Relaxed point defects in InAl2P3 (Cc)

Each is one defect in a periodic cell, named by the atoms that it adds and removes. Nearby atoms may have rearranged, and its site needn't be the most stable one. Unless it was free, the lattice is the bulk crystal's, which may come from another functional.

One interstitial In atom (Al16In9P24, charge +1), relaxed in r2SCAN:
49
Lattice="-5.7093 5.9588 6.4776 -5.7093 -5.9588 6.4776 8.0326 5.9588 6.4787" pbc="T T T"
P 0.025 1.069 2.51
In -1.144 -1.072 3.211
P -4.694 0.939 5.621
P -1.126 3.026 5.568
P -4.5 -2.872 5.653
P -1.082 -1.159 5.74
P -4.653 4.819 5.721
P 2.387 4.85 5.744
In -2.297 0.958 6.443
Al 1.174 2.829 6.427
Al -2.44 4.916 6.365
Al 4.612 4.948 6.488
Al -5.639 -1.011 6.557
In 0.053 5.07 7.373
P -5.658 2.801 8.847
P -2.426 4.967 8.83
P -2.218 -3.148 8.856
P -5.799 -1.024 8.906
P 1.22 2.804 8.921
P 4.487 4.935 8.858
P -2.243 1.084 8.981
P 1.184 7.025 9.01
Al -3.435 2.998 9.644
Al -6.885 -2.996 9.677
In -3.392 -1.058 9.7
Al -0.011 0.943 9.722
Al -6.863 0.951 9.69
Al -3.453 6.933 9.689
Al 3.43 6.874 9.733
Al 3.446 3.001 9.758
In -0.067 4.832 10.122
P -3.195 3.317 12.01
P -6.943 0.972 12.062
P -0.097 0.964 12.097
P -3.474 6.898 12.069
P 0.082 9.037 12.099
P 0.109 4.851 12.549
In -4.359 1.313 12.77
In 2.292 1.03 12.947
Al -7.985 2.911 12.956
Al -1.085 2.89 13.027
Al -4.586 5 12.955
In -1.129 7.031 13.033
Al 2.285 8.837 12.953
P -4.69 4.943 15.31
P -1.097 2.782 15.377
P -1.102 7.043 15.543
Al -5.716 2.985 16.19
In -2.3 4.886 16.151

One interstitial In atom (Al16In9P24, charge +2, atomic moments summing to 0.5 μB), relaxed in r2SCAN:
49
Lattice="-5.7093 5.9588 6.4776 -5.7093 -5.9588 6.4776 8.0326 5.9588 6.4787" pbc="T T T"
P 0.029 1.069 2.524
In -1.146 -1.068 3.217
P -4.506 -2.876 5.645
P -4.694 0.95 5.616
P -1.101 3.048 5.605
P -1.097 -1.156 5.743
P -4.67 4.826 5.723
P 2.35 4.836 5.761
Al 1.204 2.774 6.406
Al -2.472 4.919 6.356
Al -5.631 -1.008 6.543
In -2.304 0.959 6.466
Al 4.603 4.95 6.498
In 0.063 5.067 7.357
P -2.385 4.964 8.813
P -2.221 -3.135 8.864
P -5.818 -1.019 8.894
P -5.654 2.811 8.857
P 1.21 2.812 8.884
P 4.489 4.938 8.859
P -2.248 1.071 8.995
P 1.179 7.017 8.983
Al -3.425 2.992 9.635
Al -6.872 -2.987 9.689
In -3.427 -1.06 9.696
Al -0.019 0.939 9.72
Al -6.856 0.955 9.697
Al 3.449 3.01 9.749
Al -3.438 6.935 9.674
Al 3.438 6.872 9.728
In -0.044 4.834 10.118
P -3.203 3.324 12.007
P -6.935 0.958 12.088
P -0.108 0.963 12.094
P -3.453 6.853 12.053
P 0.072 9.043 12.095
P 0.11 4.848 12.533
In -4.353 1.323 12.766
In 2.28 1.038 12.959
Al -7.998 2.917 12.968
Al -1.085 2.889 13.032
Al -4.603 4.991 12.966
In -1.115 7.031 13.036
Al 2.278 8.84 12.96
P -4.68 4.944 15.318
P -1.087 2.788 15.388
P -1.093 7.05 15.547
Al -5.723 2.99 16.189
In -2.286 4.894 16.15

P in place of one In atom (Al16In7P25, charge +2), relaxed in r2SCAN:
48
Lattice="-5.7093 5.9588 6.4776 -5.7093 -5.9588 6.4776 8.0326 5.9588 6.4787" pbc="T T T"
P 0.034 1.095 2.259
In -1.137 -1.077 3.192
P 2.112 0.974 5.526
P -1.092 3.121 5.575
P -4.629 -3.073 5.712
P -1.12 -1.134 5.727
P -4.632 0.984 5.654
P 2.409 4.868 5.77
P -4.656 5.083 5.834
Al 1.158 2.964 6.441
P -5.711 -4.932 6.498
In -2.218 1.028 6.518
Al -2.277 5.027 6.467
Al 4.637 4.92 6.56
P 1.23 2.845 8.835
P -2.352 4.955 8.828
P -2.186 -3.109 8.856
P -5.774 -0.969 8.866
P -5.596 2.831 8.878
P 4.476 4.954 8.935
P 1.222 7.068 9.012
P -2.16 1.103 9.067
Al -3.386 6.929 9.619
Al -6.86 -2.903 9.656
In -3.372 -1.029 9.72
Al -6.845 0.986 9.695
Al 0.102 0.98 9.725
Al 3.42 2.947 9.703
Al -3.369 3.01 9.732
In 0.045 4.931 9.689
Al 3.45 6.944 9.755
P -6.912 0.978 12.068
P -3.277 3.092 12.111
P 0.093 9.057 12.105
P 0.176 0.981 12.221
P 0.065 4.868 12.225
Al -4.561 4.939 12.925
In -1.181 6.987 12.889
In -4.512 1.029 12.959
Al -7.975 2.876 12.967
Al -1.066 2.985 13.024
Al 2.273 4.982 12.993
Al 2.28 8.898 13
P -4.651 4.967 15.311
P -1.067 2.868 15.404
P -1.052 7.069 15.435
Al -5.673 3.013 16.192
In -2.279 4.993 16.167

P in place of one In atom (Al16In7P25, charge +1, atomic moments summing to 0.5 μB), loosely relaxed in r2SCAN:
48
Lattice="-5.7093 5.9588 6.4776 -5.7093 -5.9588 6.4776 8.0326 5.9588 6.4787" pbc="T T T"
P 0.067 1.103 2.275
In -1.131 -1.047 3.175
P -4.666 0.985 5.637
P -1.077 3.101 5.572
P -4.536 -2.999 5.712
P -1.099 -1.11 5.718
P 2.362 4.841 5.767
P -4.577 5.017 5.847
P -5.684 -4.932 6.474
In -2.254 1.027 6.494
Al 1.156 2.934 6.461
Al -5.735 2.956 6.508
Al 4.589 4.944 6.53
Al -2.258 4.996 6.466
P -2.342 4.957 8.834
P -2.175 -3.104 8.854
P -5.782 -0.972 8.858
P -5.607 2.836 8.872
P 1.236 2.826 8.861
P 4.474 4.957 8.913
P -2.188 1.107 9.039
P 1.219 7.069 9.006
Al -6.848 -2.925 9.647
Al -3.383 6.935 9.628
In -3.383 -1.031 9.717
Al -6.842 0.985 9.702
Al -3.384 3.017 9.728
Al 3.441 2.963 9.736
In 0.054 4.922 9.703
Al 3.45 6.946 9.741
Al 0.053 0.979 9.762
P -3.55 6.933 12.022
P -6.914 0.975 12.076
P -3.316 3.111 12.109
P 0.093 9.074 12.112
P 0.007 0.968 12.198
P 0.07 4.841 12.239
In -4.518 1.027 12.949
Al -4.556 4.964 12.938
In -1.14 6.983 12.906
Al -7.953 2.907 12.957
Al -1.107 2.952 13
Al 2.297 4.963 12.977
P -4.648 4.983 15.328
P -1.065 2.868 15.39
P -1.05 7.069 15.45
Al -5.667 3.022 16.2
In -2.266 4.982 16.206

In in place of one P atom (Al16In9P23, charge -2), loosely relaxed in r2SCAN:
48
Lattice="-5.7093 5.9588 6.4776 -5.7093 -5.9588 6.4776 8.0326 5.9588 6.4787" pbc="T T T"
In 0.107 1.196 2.614
In -1.185 -1.044 3.212
P -4.47 -2.835 5.571
P -4.677 0.969 5.592
P -1.092 3.168 5.687
P -4.502 4.834 5.718
P 2.337 4.827 5.738
P -1.106 -1.161 5.792
In -2.262 1.017 6.417
Al 4.585 4.979 6.448
Al -5.689 -1.017 6.478
Al -5.675 2.945 6.485
Al 1.156 2.917 6.459
Al -2.295 4.991 6.534
P 1.25 2.788 8.844
P 4.427 4.951 8.81
P -2.113 -3.116 8.901
P -5.833 -0.944 8.854
P -5.642 2.831 8.865
P -2.287 4.947 8.902
P -2.285 1.095 8.961
P 1.217 7.062 9.003
In -3.435 -1.079 9.679
Al -6.803 1.004 9.73
Al -0.052 0.979 9.665
Al -3.43 3.025 9.7
Al 3.465 3.015 9.697
In 0.097 4.878 9.701
Al 3.463 6.937 9.691
Al -6.962 -2.818 9.771
Al -3.238 6.917 9.797
P -0.131 0.971 12.006
P -6.933 0.975 12.115
P -3.342 3.113 12.09
P 0.125 9.077 12.11
P 0.098 4.828 12.242
P -3.432 6.924 12.166
In -4.532 1.02 12.947
In 2.285 1.03 12.917
Al -1.112 2.919 12.936
Al -4.564 4.97 12.939
Al -7.99 2.92 12.994
In -1.05 6.982 13.001
P -1.113 2.884 15.315
P -4.651 5.005 15.315
P -1.015 7.073 15.52
Al -5.634 3.044 16.196
In -2.264 4.954 16.168

In in place of one P atom (Al16In9P23, charge -1, atomic moments summing to 0.5 μB), loosely relaxed in r2SCAN:
48
Lattice="-5.7093 5.9588 6.4776 -5.7093 -5.9588 6.4776 8.0326 5.9588 6.4787" pbc="T T T"
In 0.03 1.184 2.541
In -1.119 -1.134 3.238
P -4.483 -2.828 5.562
P -4.671 0.969 5.578
P -1.091 3.177 5.708
P -4.516 4.826 5.708
P 2.345 4.835 5.748
P -1.108 -1.172 5.8
In -2.265 1.012 6.403
Al 4.597 4.974 6.45
Al -5.684 2.932 6.47
Al 1.151 2.948 6.488
Al -2.319 5.008 6.53
P -5.802 -0.899 8.841
P 4.49 4.953 8.815
P -2.169 -3.114 8.898
P -2.247 1.106 8.943
P -5.616 2.785 8.851
P 1.236 2.829 8.861
P -2.357 4.982 8.905
P 1.225 7.063 8.998
In -3.414 -1.032 9.694
Al -6.834 1.01 9.732
Al -0.019 0.976 9.652
Al -3.416 3.005 9.71
Al 3.468 3.031 9.689
In 0.059 4.91 9.708
Al 3.485 6.925 9.687
Al -6.89 -2.719 9.817
Al -3.239 6.944 9.882
P -0.133 0.966 11.991
P -6.942 0.976 12.113
P -3.335 3.102 12.098
P 0.112 9.062 12.108
P 0.084 4.834 12.243
P -3.477 6.926 12.207
In 2.275 1.029 12.829
In -4.54 1.019 12.945
Al -1.099 2.913 12.935
Al 2.335 4.954 12.939
Al -8.013 2.911 12.982
Al -4.572 4.938 12.957
In -1.06 6.98 13
P -1.026 2.843 15.321
P -4.647 4.969 15.325
P -1.042 7.067 15.514
Al -5.656 3.02 16.201
In -2.241 4.911 16.154

P in place of one Al atom (Al31In16P49, charge +2), relaxed in r2SCAN:
96
Lattice="4.5476 0 -12.9558 -13.7419 0 -0.0011 -6.8709 11.9176 -0.0005" pbc="T T T"
In -9.202 1.051 -12.951
Al -9.197 8.87 -12.952
In -2.324 1.017 -12.948
Al -2.321 8.902 -12.948
Al -12.631 10.932 -12.948
Al -5.762 10.924 -12.95
P 1.162 2.836 -10.571
P -5.677 2.85 -10.572
P -9.287 4.972 -10.6
P -2.424 4.976 -10.565
P -2.259 8.819 -10.562
P -12.75 10.95 -10.57
P -5.876 10.923 -10.572
P -9.134 8.775 -10.541
P -9.157 1.137 -10.394
P -2.282 1.087 -10.417
P -12.591 7.08 -10.428
P -5.701 7.059 -10.428
Al -10.367 3.058 -9.757
In -0.003 4.935 -9.762
Al -10.357 6.896 -9.752
Al -6.899 1.006 -9.712
Al -0.038 0.965 -9.724
Al -3.449 3.008 -9.712
In -6.884 4.925 -9.733
Al -3.453 6.951 -9.719
Al -13.779 8.995 -9.72
Al -6.898 8.959 -9.713
In -10.349 10.87 -9.72
In -3.474 10.898 -9.722
P -0.141 0.948 -7.344
P -7.023 1.013 -7.33
P -3.341 3.114 -7.321
P -10.336 3.2 -7.284
P -10.496 6.818 -7.281
P -3.543 6.929 -7.338
P -6.839 9.042 -7.325
P -13.705 9.091 -7.331
P -6.819 4.847 -7.199
P -13.6 4.86 -7.154
P -17.156 10.823 -7.191
P -10.293 10.76 -7.187
In -4.592 1.019 -6.471
P -11.481 4.958 -6.473
Al -4.568 4.964 -6.465
Al -4.594 8.893 -6.466
Al -8.048 10.899 -6.465
Al -14.912 10.956 -6.465
In -11.516 0.995 -6.443
Al -1.124 2.889 -6.441
Al -8.007 2.981 -6.431
In -14.9 7.04 -6.447
In -7.997 6.951 -6.443
Al -11.519 8.889 -6.433
P -11.551 4.964 -4.219
P -7.948 2.83 -4.073
P -1.101 2.841 -4.078
P -4.701 4.975 -4.094
P -11.393 8.82 -4.074
P -4.524 8.806 -4.084
P -15.006 10.934 -4.094
P -8.136 10.931 -4.094
P -11.407 1.081 -3.934
P -4.542 1.098 -3.944
P -14.867 7.06 -3.935
P -7.971 7.078 -3.932
Al -12.621 2.965 -3.271
In -9.107 4.925 -3.251
Al -12.624 6.983 -3.274
Al -9.161 0.97 -3.222
Al -2.302 0.966 -3.225
Al -5.714 3.012 -3.225
In -2.312 4.921 -3.225
Al -5.717 6.944 -3.226
Al -16.046 8.988 -3.224
Al -9.165 8.986 -3.218
In -12.617 10.896 -3.213
In -5.746 10.868 -3.213
P -9.27 0.974 -0.853
P -2.406 0.974 -0.851
P -12.517 3.123 -0.887
P -12.697 6.918 -0.893
P -5.84 6.94 -0.852
P -5.667 3.102 -0.844
P -15.969 9.068 -0.842
P -9.095 9.069 -0.842
P -15.995 4.847 -0.702
P -9.126 4.853 -0.721
P -19.429 10.823 -0.686
P -12.559 10.792 -0.686
Al -10.297 2.933 -0.006
Al -3.441 2.931 -0.009
Al -13.742 4.967 -0.034
Al -6.866 4.97 -0.006
In -17.18 6.99 -0.013
In -10.306 6.993 -0.004
